Relaxed crystal structures

BaZr4(AsO4)6 (R-3), relaxed in r2SCAN:
{"group": "R-3", "cell": {"a": 8.923, "c": 24.764}, "sites": [["Ba", "3a", 0, 0, 0], ["Zr", "6c", 0, 0, 0.1482], ["Zr", "6c", 0, 0, 0.3527], ["As", "18f", 0.0036, 0.2845, 0.7484], ["O", "18f", 0.0151, 0.1854, 0.0906], ["O", "18f", 0.0167, 0.8193, 0.1934], ["O", "18f", 0.0736, 0.2184, 0.3978], ["O", "18f", 0.0856, 0.2192, 0.6984]]}
